Relaxed structures from a DFT study of the aqueous oxidation of the Al-Sb bond of Al(OH)2(H2O)-SbH2 (a cluster model of AlSb) by Br2; 3 further explicit waters, one-step oxidation

They can include metastable forms and fragments. Learned potentials proposed many of the starting structures.

The reactants' complex (1 Al, 2 Br, 12 H, 6 O and 1 Sb atoms, singlet), relaxed in B3LYP-D4 in a continuum of water:
22
pbc="F F F"
O 1.481 -0.476 -1.2
Al 0.872 -1.397 0.178
O 2.285 -1.709 1.161
O -0.2 -0.278 1.214
Sb -0.631 -3.493 -0.544
Br -1.857 1.455 -1.692
Br -0.986 2.92 -3.337
O -2.657 -0.199 0.178
O 2.222 2.048 -0.639
O 0.659 2.133 1.55
H 0.938 -0.475 -2
H 2.15 -2.127 2.022
H -1.16 -0.224 0.957
H 0.131 0.671 1.399
H -1.796 -2.511 -1.355
H -1.561 -3.461 0.906
H -2.765 -1.082 -0.222
H -3.508 0.016 0.593
H 1.959 1.125 -0.91
H 1.931 2.623 -1.362
H 1.222 2.235 2.334
H 1.272 2.207 0.768

The products' complex (1 Al, 2 Br, 12 H, 6 O and 1 Sb atoms, singlet), relaxed in B3LYP-D4 in a continuum of water:
22
pbc="F F F"
O -1.179 -2.234 2.134
Al -0.401 -0.72 1.878
O 1.124 -1.15 0.961
O -0.022 0.422 3.112
Sb 0.058 -0.635 -2.593
Br 0.841 -3.228 -1.587
Br -1.096 1.805 -3.558
O 2.243 0.959 0.052
O -1.391 0.31 0.717
O -0.172 2.306 -0.378
H -1.99 -2.275 2.658
H 1.083 -1.853 0.266
H 1.637 -0.345 0.567
H 0.587 0.173 3.82
H -1.503 -1.001 -1.976
H -0.339 -1.379 -4.092
H 2.663 0.797 -0.808
H 1.46 1.522 -0.149
H -0.956 1.134 0.302
H -1.866 -0.149 0.001
H -0.342 3.187 -0.005
H -0.441 2.356 -1.323

A reactant or product on its own (2 Br, 6 H and 3 O atoms, singlet), relaxed in B3LYP-D4 in a continuum of water:
11
pbc="F F F"
Br -3.513 -2.242 -0.786
Br -2.177 -0.297 -0.521
O 1.282 -2.279 -0.006
O 1.767 0.446 0.207
O -0.652 1.791 -0.215
H 0.515 -2.476 0.552
H 1.423 -1.308 0.099
H 0.943 0.973 0.101
H 2.116 0.698 1.075
H -1.005 2.344 0.502
H -0.7 2.35 -1.009

A reactant or product on its own (2 Br atoms, singlet), relaxed in B3LYP-D4 in a continuum of water:
2
pbc="F F F"
Br 0.57 -0.068 1.018
Br -0.57 0.068 -1.018

A reactant or product on its own (1 Br, 2 H and 1 Sb atoms, singlet), relaxed in B3LYP-D4 in a continuum of water:
4
pbc="F F F"
Br -1.788 -0.802 -0.727
Sb 0.044 0.852 0.181
H 0.508 -0.249 1.418
H 1.236 0.198 -0.872
